Relaxed surfaces of LaNiGa2 (Cmmm)

Miller indices refer to the conventional cell with roughly a = 4.3 Å, b = 17.7 Å, c = 4.2 Å. A slab's termination, or an adsorbate's site, needn't be the most stable one. Unless it was free, the lattice is the bulk crystal's, which may come from another functional.

A (131) slab with H added as an adsorbate (Ga12HLa6Ni6), relaxed in RPBE with the first 13 atoms held:
25
Lattice="6.0823 0 0 1.4944 10.0445 0 0 0 22.5982" pbc="T T F"
Ni 6.098 0.972 7.017
La 3.067 2.263 7.209
Ga 4.353 5.245 7.168
Ga 3.106 9.272 7.412
Ga 5.959 9.307 7.405
Ga 6.126 3.365 7.468
La 1.43 6.379 7.567
Ni 4.561 7.457 8.137
Ni 4.544 9.854 9.42
Ga 1.598 3.938 9.573
La 6.058 0.923 9.718
Ga 3.041 7.973 10.049
Ga 6.082 7.973 10.049
La 4.608 4.973 10.379
Ga 2.992 1.962 10.52
Ni 1.533 6.102 10.69
Ni 1.529 8.445 11.97
La 4.539 9.581 12.541
Ga 4.525 2.525 12.628
Ga 2.965 6.636 12.715
Ga 6.179 6.637 12.698
Ga 6.149 0.583 12.93
La 1.509 3.554 12.897
Ni 4.579 4.907 13.086
H 1.486 1.152 13.789

A (131) slab with H added as an adsorbate (Ga12HLa6Ni6), relaxed in RPBE with the first 13 atoms held:
25
Lattice="6.0823 0 0 1.4944 10.0445 0 0 0 22.5982" pbc="T T F"
Ni 6.098 0.972 7.017
La 3.067 2.263 7.209
Ga 4.353 5.245 7.168
Ga 3.106 9.272 7.412
Ga 5.959 9.307 7.405
Ga 6.126 3.365 7.468
La 1.43 6.379 7.567
Ni 4.561 7.457 8.137
Ni 4.544 9.854 9.42
Ga 1.598 3.938 9.573
La 6.058 0.923 9.718
Ga 3.041 7.973 10.049
Ga 6.082 7.973 10.049
La 4.611 4.981 10.4
Ga 2.977 1.97 10.487
Ni 1.545 6.093 10.68
Ni 1.547 8.499 11.947
La 4.688 9.622 12.551
Ga 4.566 2.565 12.673
Ga 2.991 6.69 12.692
Ga 6.248 6.665 12.705
Ga 0.317 0.65 12.892
La 1.584 3.597 12.89
Ni 4.612 4.975 13.073
H 3.253 1.845 13.607

A (131) slab with H added as an adsorbate (Ga12HLa6Ni6), relaxed in RPBE with the first 13 atoms held:
25
Lattice="6.0823 0 0 1.4944 10.0445 0 0 0 22.5982" pbc="T T F"
Ni 6.098 0.972 7.017
La 3.067 2.263 7.209
Ga 4.353 5.245 7.168
Ga 3.106 9.272 7.412
Ga 5.959 9.307 7.405
Ga 6.126 3.365 7.468
La 1.43 6.379 7.567
Ni 4.561 7.457 8.137
Ni 4.544 9.854 9.42
Ga 1.598 3.938 9.573
La 6.058 0.923 9.718
Ga 3.041 7.973 10.049
Ga 6.082 7.973 10.049
Ga 2.993 1.95 10.539
La 4.604 5.022 10.454
Ni 1.54 6.1 10.718
Ni 1.517 8.402 11.958
La 4.629 9.469 12.527
Ga 4.536 2.489 12.625
Ga 0.195 0.567 12.924
Ga 6.28 6.546 12.902
Ga 2.888 6.56 12.895
La 1.503 3.612 12.972
Ni 4.578 4.872 13.081
H 1.535 5.761 14.035

A (131) slab with O added as an adsorbate (Ga12La6Ni6O), relaxed in RPBE with the first 13 atoms held:
25
Lattice="6.0823 0 0 1.4944 10.0445 0 0 0 22.5982" pbc="T T F"
Ni 6.098 0.972 7.017
La 3.067 2.263 7.209
Ga 4.353 5.245 7.168
Ga 3.106 9.272 7.412
Ga 5.959 9.307 7.405
Ga 6.126 3.365 7.468
La 1.43 6.379 7.567
Ni 4.561 7.457 8.137
Ni 4.544 9.854 9.42
Ga 1.598 3.938 9.573
La 6.058 0.923 9.718
Ga 3.041 7.973 10.049
Ga 6.082 7.973 10.049
Ga 3.058 1.994 10.414
La 4.611 4.982 10.361
Ni 1.532 6.106 10.66
Ni 1.533 8.402 11.971
Ga 4.671 2.577 12.391
La 4.394 9.63 12.628
Ga 2.94 6.572 12.713
Ga 6.201 6.581 12.706
Ga 5.943 0.451 13.083
La 1.579 3.349 13.052
Ni 4.572 4.896 13.086
O 1.611 1.171 13.695

A (131) slab with O added as an adsorbate (Ga12La6Ni6O), relaxed in RPBE with the first 13 atoms held:
25
Lattice="6.0823 0 0 1.4944 10.0445 0 0 0 22.5982" pbc="T T F"
Ni 6.098 0.972 7.017
La 3.067 2.263 7.209
Ga 4.353 5.245 7.168
Ga 3.106 9.272 7.412
Ga 5.959 9.307 7.405
Ga 6.126 3.365 7.468
La 1.43 6.379 7.567
Ni 4.561 7.457 8.137
Ni 4.544 9.854 9.42
Ga 1.598 3.938 9.573
La 6.058 0.923 9.718
Ga 3.041 7.973 10.049
Ga 6.082 7.973 10.049
La 4.615 4.962 10.4
Ga 2.974 1.969 10.471
Ni 1.542 6.092 10.662
Ni 1.543 8.439 11.953
Ga 4.726 2.582 12.636
Ga 3 6.641 12.673
Ga 6.281 6.624 12.729
La 4.702 9.743 12.739
Ga 0.273 0.563 12.788
Ni 4.641 4.971 13.074
La 1.801 3.369 13.167
O 3.224 1.737 13.799
